Relaxed structures from a DFT study of interstitial H near the interface of amorphous Al2O3 on β-Ga2O3(-201)

They can include metastable forms and reference structures, such as a clean host or a free molecule. Learned potentials proposed many of the starting structures, and made any amorphous part.

A periodic cell (Al48Ga60HO162, charge -1), relaxed in r2SCAN:
271
Lattice="10.5862 0 0 0.3246 10.5813 0 0 0 25.3893" pbc="T T T"
Al 0.465 9.943 0.022
Ga 5.971 8.686 0.109
Ga 3.683 6.667 0.207
Ga 9.87 2.271 0.324
Ga 7.844 0.139 0.425
Ga 1.698 4.23 0.47
O 5.464 6.944 0.72
O 3.399 4.855 0.756
O 0.985 2.643 1.02
O 0.379 5.507 1.032
O 7.615 9.066 1.01
O 6.256 3.979 1.107
O 8.371 6.126 1.148
O 4.772 9.926 1.103
O 9.598 0.476 1.16
O 3.925 1.881 1.209
O 2.605 7.75 1.2
O 6.672 1.413 1.266
O 10.477 8.509 1.284
O 1.854 10.437 1.298
O 8.875 3.387 1.446
Ga 4.363 3.756 2.047
Ga 6.494 5.898 1.958
Ga 2.076 1.588 2.193
Ga 1.026 7.236 2.171
Ga 8.675 8.034 2.207
Ga 3.224 9.251 2.191
Ga 5.082 0.783 2.41
Ga 7.299 2.907 2.47
Ga 9.444 4.947 2.502
Ga 10.842 10.148 2.631
O 2.735 3.194 2.999
O 5.007 5.321 2.986
O 7.105 7.372 3.138
O 9.848 6.744 3.249
O 3.331 0.368 3.292
O 5.522 2.523 3.339
O 1.974 6.13 3.291
O 7.711 4.628 3.36
O 4.248 8.098 3.444
O 1.489 8.881 3.392
O 9.258 9.47 3.441
O 0.636 1.101 3.478
O 6.45 10.232 3.509
O 8.353 1.774 3.602
O 10.619 3.974 3.604
Ga 3.736 6.34 3.973
Ga 5.941 8.505 4.015
Ga 10.045 2.318 4.143
Ga 1.822 4.431 4.085
Ga 7.787 0.114 4.151
H 3.372 4.817 4.587
Ga 3.204 0.524 5.149
Ga 9.776 6.881 5.123
Ga 5.416 2.631 5.205
Ga 7.575 4.777 5.2
Ga 1.403 8.95 5.233
O 4.911 0.942 5.711
O 9.27 5.222 5.746
O 0.869 7.279 5.747
O 7.111 3.085 5.752
O 3.07 9.448 5.771
O 5.878 8.709 5.906
O 7.698 0.261 5.996
O 2.087 1.724 5.973
O 9.889 2.389 6.001
O 1.465 4.486 6.009
O 6.417 5.957 5.956
O 3.687 6.665 5.965
O 8.628 8.054 5.955
O 10.813 10.162 5.987
O 4.335 3.748 6.142
Ga 0.52 1.137 6.978
Ga 8.129 2.035 7.012
Ga 2.684 3.254 7.013
Ga 10.322 4.155 6.985
Ga 4.869 5.397 6.987
Ga 1.92 6.238 6.984
Ga 7.067 7.49 6.957
Ga 4.102 8.343 6.952
Ga 9.246 9.591 6.976
Ga 6.265 10.477 6.971
O 9.324 0.778 8.007
O 6.553 1.455 8
O 0.927 2.883 8.021
O 8.761 3.575 8.026
O 3.118 5.027 8.032
O 0.363 5.671 8.046
O 5.315 7.134 8.009
O 2.531 7.788 8.009
O 7.472 9.236 7.995
O 4.728 9.885 7.993
O 1.542 0.075 8.237
O 8.094 6.438 8.234
O 10.265 8.543 8.239
O 3.709 2.185 8.271
O 5.916 4.349 8.274
Ga 3.248 0.491 8.774
Ga 5.406 2.66 8.774
Ga 7.611 4.766 8.815
Ga 9.788 6.862 8.8
Ga 1.38 8.972 8.781
Ga 7.356 9.367 9.85
Ga 9.203 0.914 9.857
Ga 0.794 3.045 9.864
Ga 2.984 5.159 9.882
Ga 5.185 7.257 9.859
O 0.304 1.363 10.435
O 2.485 3.481 10.443
O 9.039 9.82 10.435
O 4.671 5.602 10.474
O 6.87 7.698 10.451
O 3.121 0.633 10.641
O 8.046 2.117 10.635
O 10.222 4.242 10.646
O 4.014 8.443 10.632
O 1.255 9.098 10.648
O 6.191 10.573 10.612
O 5.3 2.777 10.658
O 7.487 4.903 10.688
O 1.83 6.345 10.686
O 9.672 6.999 10.673
Ga 1.357 0.281 11.636
Ga 6.485 1.532 11.634
Ga 4.647 9.987 11.627
Ga 3.539 2.411 11.662
Ga 8.673 3.66 11.661
Ga 5.707 4.529 11.71
Ga 0.262 5.771 11.691
Ga 7.899 6.636 11.718
Ga 2.459 7.88 11.667
Ga 10.089 8.741 11.67
O 10.71 10.287 12.648
O 4.737 1.172 12.714
O 1.994 1.807 12.656
O 6.936 3.3 12.739
O 4.138 3.953 12.683
O 6.334 6.066 12.722
O 8.536 8.178 12.683
O 2.876 9.61 12.677
O 7.516 0.458 12.842
O 9.713 2.591 12.848
O 9.125 5.421 12.783
O 0.687 7.541 12.793
O 5.681 8.92 12.843
O 1.299 4.688 12.868
O 3.462 6.854 12.962
Ga 9.217 0.907 13.345
Ga 0.828 3.005 13.391
Ga 7.369 9.359 13.41
Ga 2.974 5.153 13.456
Ga 5.164 7.274 13.462
Al 2.788 9.737 14.441
Al 4.665 1.215 14.512
Al 6.883 3.385 14.532
Al 9.137 5.498 14.599
Al 0.56 7.646 14.6
O 4.446 10.159 14.944
O 6.291 1.765 15
O 1.291 0.253 15.147
O 8.539 3.879 15.081
O 0.185 5.978 15.121
O 9.081 0.989 15.185
O 0.738 2.928 15.224
O 5.664 4.533 15.21
O 2.16 8.241 15.163
O 2.882 5.056 15.267
O 8.01 6.681 15.319
O 5.331 7.377 15.312
O 7.262 9.496 15.253
O 3.523 2.312 15.353
O 9.984 8.759 15.398
Al 6.429 6.074 15.919
Al 1.854 1.724 16.009
Al 7.304 0.677 16.108
Al 4.06 3.899 16.093
Al 9.636 2.736 16.211
Al 5.56 9.057 16.158
Al 10.497 10.36 16.169
Al 1.353 5.155 16.439
Al 8.456 8.298 16.422
Al 2.335 8.311 16.967
O 5.64 0.131 17.056
O 0.102 1.381 17.123
O 7.968 2.258 17.066
O 10.468 4.18 17.184
O 8.719 10.203 17.229
O 1.501 6.781 17.341
O 6.745 8.083 17.333
O 3.944 9.05 17.252
O 2.636 4.162 17.423
O 6.921 5.249 17.395
O 1.034 9.462 17.448
O 2.599 1.039 17.542
O 5.085 3.511 17.661
O 9.305 7.19 17.698
Al 4.086 0.141 17.906
Al 6.966 3.403 18.089
Al 1.07 0.432 18.284
Al 8.204 5.942 18.361
Al 3.797 4.107 18.717
Al 0.321 7.418 18.685
Al 7.79 0.538 18.808
Al 10.21 4.102 18.916
O 8.456 4.252 18.983
Al 6.619 8.272 19.107
O 6.616 1.908 19.159
O 4.16 5.558 19.642
O 10.696 5.744 19.55
O 2.094 7.904 19.609
O 4.357 0.438 19.651
O 7.474 6.807 19.716
O 4.912 8.338 19.692
O 7.539 9.633 19.695
O 9.144 0.689 19.872
O 0.459 2.871 19.852
O 10.29 8.585 19.909
O 1.164 0.169 19.951
O 3.47 2.93 19.991
Al 3.599 7.173 20.099
Al 5.2 2.057 20.261
Al 1.93 3.068 20.823
Al 1.22 9.097 20.847
Al 4.403 9.709 20.784
Al 10.523 1.27 20.897
O 5.796 3.714 20.942
Al 9.048 9.604 20.86
Al 5.018 5.294 21.326
Al 0.317 5.819 21.301
Al 7.978 6.498 21.392
O 1.655 4.66 21.664
O 9.229 5.234 21.822
O 4.082 6.857 21.779
O 2.907 9.421 21.755
O 8.639 8.034 21.918
O 10.59 10.234 21.905
O 5.381 1.462 21.952
O 1.563 1.82 21.952
O 0.889 7.33 21.986
O 6.397 6.231 22.065
O 5.552 9.308 22.051
O 9.486 2.204 22.216
O 8.136 10.559 22.297
Al 6.153 0.061 22.73
Al 5.587 3.121 22.74
O 4.274 4.398 22.743
Al 5.474 7.643 22.815
Al 8.87 3.725 22.874
Al 9.255 0.64 23.207
Al 2.638 4.759 23.174
O 7.172 3.68 23.452
Al 3.085 9.405 23.55
Al 1.727 1.722 23.682
Al 0.964 7.367 23.726
Al 8.622 8.281 23.675
O 6.912 7.964 23.968
O 3.042 0.525 24.09
O 2.046 3.41 24.143
O 2.186 6.146 24.187
O 9.851 7.022 24.226
O 4.26 8.165 24.152
O 1.501 8.957 24.234
O 0.223 1.018 24.332
O 5.259 2.393 24.376
O 9.711 4.127 24.39
O 9.404 9.725 24.388
O 6.186 10.485 24.481
O 8.251 1.668 24.667
Al 4.484 0.947 25.13
Al 6.804 2.852 25.116
Al 9.556 5.634 25.288

A periodic cell (Al48Ga60HO162, charge -1), relaxed in r2SCAN:
271
Lattice="10.5862 0 0 0.3246 10.5813 0 0 0 25.3893" pbc="T T T"
Al 0.449 9.925 0.022
Ga 5.962 8.686 0.096
Ga 3.667 6.644 0.216
Ga 9.883 2.244 0.348
Ga 7.815 0.151 0.396
Ga 1.69 4.22 0.435
O 3.386 4.833 0.746
O 5.442 6.941 0.73
O 7.611 9.075 0.971
O 4.757 9.995 1.038
O 0.999 2.649 1.06
O 6.263 3.996 1.113
O 0.423 5.503 1.06
O 8.411 6.09 1.131
O 9.583 0.46 1.157
O 3.891 1.928 1.226
O 2.55 7.702 1.194
O 6.646 1.411 1.258
O 10.477 8.488 1.292
O 1.833 10.438 1.294
O 8.855 3.356 1.445
Ga 4.336 3.737 2.036
Ga 6.469 5.876 1.972
Ga 8.701 8.038 2.145
Ga 3.185 9.297 2.068
Ga 2.076 1.623 2.254
Ga 1.067 7.191 2.276
Ga 5.071 0.759 2.434
Ga 7.276 2.884 2.473
Ga 9.39 4.942 2.48
Ga 10.815 10.122 2.632
O 4.931 5.259 2.986
O 7.165 7.368 3.028
O 2.755 3.238 3.14
O 3.303 0.441 3.288
O 5.519 2.498 3.329
O 9.927 6.702 3.254
O 4.182 8.308 3.275
O 7.681 4.619 3.374
O 1.432 8.839 3.402
O 9.236 9.448 3.438
O 0.611 1.087 3.475
O 2.168 6.077 3.452
O 6.412 10.172 3.524
O 8.314 1.737 3.603
O 10.552 3.941 3.574
Ga 3.942 6.557 3.97
Ga 5.909 8.391 4.021
Ga 9.996 2.279 4.14
Ga 1.695 4.412 4.069
Ga 7.741 0.068 4.153
H 5.47 6.88 4.579
Ga 3.203 0.51 5.145
Ga 9.759 6.885 5.123
Ga 5.378 2.646 5.183
Ga 7.583 4.745 5.224
Ga 1.391 8.945 5.239
O 4.89 0.967 5.731
O 9.289 5.206 5.727
O 7.077 3.059 5.754
O 0.841 7.286 5.763
O 3.072 9.426 5.759
O 4.236 3.845 5.948
O 1.502 4.483 5.942
O 7.693 0.251 6
O 2.072 1.706 5.971
O 9.874 2.39 5.994
O 3.612 6.599 5.962
O 8.607 8.046 5.955
O 5.871 8.759 5.977
O 10.803 10.159 5.988
O 6.5 5.869 6.136
Ga 0.507 1.134 6.973
Ga 8.106 2.016 7.011
Ga 2.687 3.25 6.971
Ga 10.303 4.145 6.983
Ga 4.845 5.38 6.983
Ga 1.919 6.241 6.965
Ga 7.058 7.5 6.993
Ga 4.102 8.347 6.971
Ga 9.237 9.584 6.981
Ga 6.248 10.464 6.974
O 9.322 0.781 8.007
O 6.55 1.428 8.018
O 0.918 2.898 7.997
O 8.729 3.577 8.007
O 3.105 4.998 8.018
O 0.365 5.657 8.019
O 5.281 7.126 8.019
O 2.528 7.788 8.009
O 7.485 9.232 8.017
O 4.71 9.893 8.023
O 1.529 0.082 8.236
O 3.717 2.195 8.226
O 10.268 8.534 8.239
O 5.871 4.311 8.27
O 8.097 6.447 8.271
Ga 3.231 0.511 8.769
Ga 5.407 2.625 8.799
Ga 7.571 4.771 8.788
Ga 9.8 6.849 8.802
Ga 1.379 8.974 8.781
Ga 0.791 3.046 9.849
Ga 9.198 0.913 9.856
Ga 2.982 5.148 9.87
Ga 5.172 7.258 9.868
Ga 7.356 9.366 9.864
O 0.302 1.367 10.427
O 2.483 3.47 10.431
O 9.041 9.82 10.442
O 4.663 5.597 10.472
O 6.858 7.697 10.46
O 3.118 0.643 10.637
O 8.039 2.112 10.635
O 10.219 4.242 10.632
O 4.006 8.444 10.64
O 1.255 9.099 10.647
O 6.19 10.572 10.624
O 5.291 2.765 10.669
O 7.473 4.896 10.675
O 1.831 6.34 10.677
O 9.678 6.997 10.674
Ga 1.354 0.283 11.633
Ga 6.483 1.528 11.646
Ga 8.667 3.659 11.646
Ga 4.642 9.988 11.629
Ga 3.532 2.409 11.668
Ga 5.703 4.528 11.708
Ga 0.262 5.767 11.685
Ga 7.895 6.631 11.71
Ga 2.455 7.877 11.667
Ga 10.089 8.739 11.671
O 10.71 10.289 12.647
O 4.731 1.17 12.72
O 1.988 1.807 12.657
O 6.932 3.297 12.738
O 4.133 3.952 12.681
O 6.331 6.063 12.721
O 8.535 8.173 12.68
O 2.875 9.615 12.676
O 7.515 0.455 12.848
O 9.708 2.592 12.839
O 9.121 5.418 12.774
O 0.69 7.541 12.792
O 5.678 8.919 12.848
O 1.296 4.687 12.862
O 3.46 6.853 12.961
Ga 9.217 0.908 13.344
Ga 0.82 3.006 13.388
Ga 7.368 9.353 13.411
Ga 2.97 5.153 13.454
Ga 5.162 7.272 13.463
Al 2.789 9.739 14.44
Al 4.666 1.214 14.518
Al 6.884 3.386 14.531
Al 9.137 5.5 14.592
Al 0.563 7.647 14.599
O 4.446 10.159 14.947
O 6.293 1.767 15.001
O 1.292 0.254 15.147
O 8.54 3.881 15.077
O 0.186 5.979 15.116
O 9.084 0.991 15.184
O 0.737 2.928 15.22
O 5.665 4.534 15.21
O 2.163 8.242 15.163
O 2.881 5.055 15.265
O 8.012 6.682 15.315
O 5.332 7.376 15.314
O 7.264 9.495 15.254
O 3.524 2.314 15.354
O 9.986 8.76 15.395
Al 6.432 6.074 15.918
Al 1.854 1.725 16.007
Al 7.306 0.678 16.108
Al 4.062 3.901 16.093
Al 9.639 2.738 16.209
Al 5.562 9.057 16.16
Al 10.5 10.362 16.166
Al 1.356 5.157 16.438
Al 8.459 8.3 16.42
Al 2.339 8.313 16.967
O 5.643 0.133 17.055
O 0.106 1.383 17.121
O 7.972 2.26 17.064
O 10.473 4.182 17.182
O 8.724 10.206 17.227
O 1.503 6.783 17.339
O 6.749 8.085 17.333
O 3.947 9.051 17.254
O 2.641 4.168 17.424
O 6.926 5.251 17.393
O 1.036 9.463 17.447
O 2.602 1.04 17.541
O 5.09 3.514 17.659
O 9.309 7.193 17.695
Al 4.09 0.144 17.906
Al 6.971 3.405 18.088
Al 1.073 0.433 18.282
Al 8.209 5.945 18.359
Al 3.804 4.112 18.716
Al 0.325 7.423 18.682
Al 7.798 0.542 18.807
Al 10.216 4.106 18.915
O 8.462 4.255 18.982
Al 6.628 8.275 19.106
O 6.623 1.911 19.159
O 10.701 5.749 19.549
O 4.169 5.563 19.641
O 2.103 7.909 19.605
O 4.365 0.444 19.652
O 7.484 6.811 19.715
O 4.921 8.341 19.692
O 7.548 9.637 19.694
O 0.467 2.873 19.847
O 1.173 0.17 19.948
O 9.154 0.693 19.868
O 10.298 8.588 19.909
O 3.481 2.935 19.991
Al 3.607 7.178 20.098
Al 5.209 2.065 20.263
Al 1.937 3.069 20.817
Al 1.229 9.101 20.845
Al 4.413 9.714 20.783
Al 10.532 1.274 20.894
O 5.808 3.72 20.943
Al 9.057 9.609 20.86
Al 5.027 5.298 21.324
Al 0.327 5.827 21.299
Al 7.987 6.5 21.392
O 1.664 4.662 21.656
O 9.243 5.241 21.827
O 4.089 6.862 21.78
O 2.918 9.428 21.753
O 1.571 1.819 21.946
O 8.647 8.036 21.919
O 10.602 10.24 21.903
O 5.391 1.473 21.954
O 0.904 7.337 21.982
O 5.562 9.314 22.049
O 6.404 6.236 22.059
O 9.5 2.21 22.218
O 8.149 10.57 22.286
Al 6.166 0.07 22.722
Al 5.603 3.13 22.745
O 4.284 4.401 22.741
Al 5.48 7.647 22.812
Al 8.894 3.732 22.886
Al 9.264 0.646 23.204
Al 2.648 4.757 23.164
O 7.192 3.695 23.456
Al 3.101 9.422 23.548
Al 1.733 1.717 23.675
Al 0.986 7.378 23.721
Al 8.628 8.277 23.677
O 6.916 7.956 23.966
O 3.058 0.54 24.088
O 2.045 3.406 24.129
O 2.199 6.143 24.174
O 9.876 7.029 24.224
O 4.271 8.182 24.156
O 1.517 8.968 24.234
O 0.229 1.025 24.343
O 5.272 2.414 24.388
O 9.753 4.132 24.398
O 9.415 9.724 24.373
O 6.214 10.504 24.468
O 8.258 1.676 24.664
Al 4.5 0.966 25.147
Al 6.823 2.877 25.12
Al 9.613 5.643 25.29

A periodic cell (Al48Ga60HO162, charge -1), relaxed in r2SCAN:
271
Lattice="10.5862 0 0 0.3246 10.5813 0 0 0 25.3893" pbc="T T T"
Al 0.457 9.925 0.026
Ga 5.965 8.672 0.116
Ga 3.659 6.643 0.205
Ga 9.88 2.24 0.333
Ga 7.829 0.148 0.407
Ga 1.693 4.209 0.451
O 5.433 6.912 0.716
O 3.376 4.84 0.81
O 0.411 5.49 1.018
O 7.626 9.072 0.976
O 0.988 2.643 1.07
O 6.185 4.012 1.133
O 8.386 6.117 1.107
O 4.766 9.942 1.102
O 9.589 0.468 1.164
O 6.649 1.431 1.247
O 3.882 1.902 1.238
O 2.601 7.688 1.268
O 10.498 8.514 1.274
O 1.851 10.428 1.311
O 8.798 3.373 1.352
Ga 6.445 5.859 1.966
Ga 4.336 3.753 2.092
Ga 8.699 8.006 2.143
Ga 2.069 1.591 2.244
Ga 1.039 7.181 2.243
Ga 3.204 9.267 2.168
Ga 5.064 0.79 2.424
Ga 9.372 4.945 2.449
Ga 7.274 2.88 2.476
Ga 10.835 10.104 2.628
O 7.032 7.42 2.97
O 4.941 5.306 3.112
O 2.748 3.207 3.155
O 9.959 6.709 3.159
O 3.317 0.377 3.301
O 5.505 2.518 3.331
O 7.659 4.584 3.295
O 2.089 6.013 3.413
O 4.268 8.18 3.415
O 1.486 8.827 3.401
O 9.247 9.422 3.441
O 0.614 1.073 3.487
O 10.514 3.917 3.546
O 6.46 10.253 3.5
O 8.335 1.739 3.583
Ga 3.788 6.481 3.962
Ga 5.975 8.532 3.988
Ga 1.644 4.359 4.076
Ga 7.8 0.082 4.168
Ga 10 2.266 4.169
H 8.089 6.481 4.557
Ga 9.6 6.817 5.114
Ga 3.212 0.503 5.163
Ga 5.446 2.673 5.201
Ga 7.645 4.924 5.167
Ga 1.35 8.896 5.251
O 4.914 0.976 5.708
O 7.131 3.169 5.732
O 0.764 7.23 5.714
O 3.046 9.414 5.74
O 9.384 5.08 5.849
O 1.544 4.466 5.943
O 3.65 6.605 5.864
O 5.864 8.707 5.878
O 7.684 0.284 6.001
O 2.084 1.696 5.979
O 9.889 2.335 6.017
O 4.255 3.828 5.955
O 6.377 5.945 6.044
O 10.808 10.144 5.998
O 8.645 8.116 6.088
Ga 1.872 6.226 6.925
Ga 4.093 8.346 6.928
Ga 0.52 1.106 6.976
Ga 8.108 2.058 6.987
Ga 2.711 3.242 6.96
Ga 4.845 5.374 6.974
Ga 7.056 7.501 6.973
Ga 9.248 9.614 7.04
Ga 6.26 10.494 6.972
Ga 10.323 4.101 7.078
O 2.512 7.774 7.938
O 9.313 0.764 8.016
O 6.549 1.466 7.995
O 0.943 2.879 8.015
O 3.12 5.027 7.989
O 5.262 7.156 7.999
O 7.42 9.26 8.026
O 4.7 9.906 7.957
O 8.754 3.515 8.106
O 0.404 5.64 8.085
O 1.54 0.066 8.244
O 3.725 2.199 8.232
O 8.09 6.422 8.249
O 5.888 4.327 8.264
O 10.277 8.536 8.287
Ga 3.24 0.511 8.764
Ga 5.411 2.646 8.802
Ga 7.589 4.75 8.803
Ga 9.794 6.842 8.79
Ga 1.397 8.953 8.785
Ga 2.973 5.165 9.845
Ga 9.185 0.918 9.859
Ga 0.792 3.043 9.868
Ga 5.167 7.264 9.851
Ga 7.336 9.372 9.872
O 0.293 1.364 10.43
O 2.487 3.485 10.423
O 9.022 9.824 10.449
O 4.657 5.604 10.46
O 6.852 7.695 10.453
O 5.849 0.003 10.624
O 3.115 0.647 10.632
O 10.218 4.236 10.65
O 3.998 8.452 10.624
O 8.031 2.109 10.656
O 5.289 2.776 10.671
O 7.469 4.896 10.685
O 1.83 6.347 10.677
O 9.665 6.991 10.673
O 1.26 9.098 10.65
Ga 1.348 0.282 11.63
Ga 4.632 9.993 11.631
Ga 6.474 1.534 11.658
Ga 3.528 2.419 11.664
Ga 8.661 3.659 11.66
Ga 5.696 4.536 11.706
Ga 0.258 5.77 11.684
Ga 7.892 6.63 11.709
Ga 2.453 7.879 11.669
Ga 10.081 8.737 11.663
O 1.981 1.814 12.647
O 10.704 10.285 12.645
O 4.723 1.177 12.724
O 6.923 3.301 12.746
O 4.129 3.959 12.682
O 6.325 6.067 12.722
O 8.528 8.172 12.681
O 2.874 9.62 12.677
O 9.115 5.417 12.782
O 0.684 7.541 12.791
O 5.672 8.921 12.845
O 7.506 0.455 12.857
O 9.702 2.59 12.851
O 1.291 4.69 12.866
O 3.456 6.858 12.963
Ga 9.212 0.904 13.345
Ga 0.816 3.009 13.391
Ga 7.363 9.351 13.414
Ga 2.965 5.157 13.455
Ga 5.159 7.274 13.464
Al 2.786 9.74 14.441
Al 4.661 1.217 14.52
Al 6.878 3.388 14.536
Al 9.132 5.499 14.597
Al 0.557 7.647 14.598
O 6.287 1.768 15.008
O 4.442 10.16 14.95
O 1.289 0.255 15.149
O 8.534 3.881 15.086
O 10.767 5.98 15.12
O 9.079 0.989 15.187
O 0.734 2.928 15.223
O 5.658 4.536 15.215
O 2.158 8.243 15.163
O 2.875 5.057 15.268
O 8.007 6.682 15.32
O 5.327 7.378 15.315
O 7.258 9.494 15.257
O 3.518 2.315 15.358
O 9.982 8.759 15.398
Al 6.426 6.077 15.923
Al 1.85 1.725 16.011
Al 7.303 0.676 16.109
Al 4.056 3.903 16.096
Al 9.634 2.737 16.211
Al 5.557 9.058 16.163
Al 10.495 10.361 16.17
Al 1.351 5.158 16.44
Al 8.455 8.298 16.423
Al 2.334 8.314 16.967
O 5.64 0.131 17.063
O 0.102 1.382 17.124
O 7.968 2.255 17.072
O 10.47 4.181 17.185
O 8.719 10.202 17.23
O 1.5 6.784 17.342
O 6.743 8.081 17.336
O 3.943 9.052 17.258
O 2.639 4.17 17.429
O 6.92 5.249 17.397
O 2.599 1.04 17.546
O 1.032 9.463 17.45
O 5.086 3.511 17.664
O 9.305 7.191 17.701
Al 4.086 0.144 17.913
Al 6.966 3.403 18.092
Al 1.069 0.432 18.285
Al 8.204 5.943 18.361
Al 3.801 4.11 18.721
Al 0.323 7.419 18.686
Al 7.791 0.541 18.809
Al 10.212 4.104 18.918
O 8.459 4.253 18.984
Al 6.621 8.272 19.109
O 6.618 1.911 19.167
O 10.703 5.745 19.552
O 2.099 7.906 19.613
O 4.361 0.443 19.66
O 4.167 5.559 19.65
O 7.475 6.807 19.717
O 4.915 8.339 19.699
O 7.541 9.634 19.695
O 9.147 0.688 19.871
O 0.463 2.871 19.852
O 10.294 8.583 19.914
O 1.168 0.17 19.952
O 3.478 2.935 20
Al 3.603 7.174 20.106
Al 5.207 2.063 20.276
Al 1.932 3.066 20.823
Al 1.225 9.1 20.848
Al 4.408 9.711 20.789
Al 10.523 1.27 20.897
Al 9.05 9.604 20.862
O 5.808 3.716 20.959
Al 5.025 5.295 21.334
Al 0.32 5.821 21.303
Al 7.98 6.497 21.393
O 1.658 4.658 21.668
O 9.232 5.236 21.819
O 4.084 6.859 21.788
O 2.912 9.427 21.76
O 8.642 8.032 21.92
O 10.595 10.236 21.907
O 5.387 1.47 21.969
O 1.567 1.82 21.953
O 0.904 7.327 21.989
O 6.401 6.235 22.068
O 5.552 9.311 22.06
O 9.488 2.202 22.214
O 8.137 10.556 22.296
Al 6.155 0.064 22.74
Al 5.603 3.128 22.762
O 4.284 4.401 22.755
Al 5.477 7.644 22.821
Al 8.883 3.726 22.877
Al 9.252 0.641 23.208
Al 2.646 4.755 23.171
O 7.19 3.697 23.478
Al 3.102 9.416 23.554
Al 1.734 1.717 23.68
Al 0.983 7.373 23.727
Al 8.626 8.28 23.677
O 6.914 7.959 23.974
O 3.053 0.534 24.098
O 2.061 3.402 24.146
O 2.211 6.145 24.191
O 9.871 7.028 24.219
O 4.266 8.174 24.165
O 1.525 8.956 24.248
O 0.232 1.023 24.345
O 5.273 2.41 24.402
O 9.762 4.131 24.366
O 9.421 9.72 24.375
O 6.184 10.49 24.487
O 8.252 1.653 24.648
Al 4.491 0.965 25.148
Al 6.824 2.877 25.148
Al 9.594 5.631 25.267
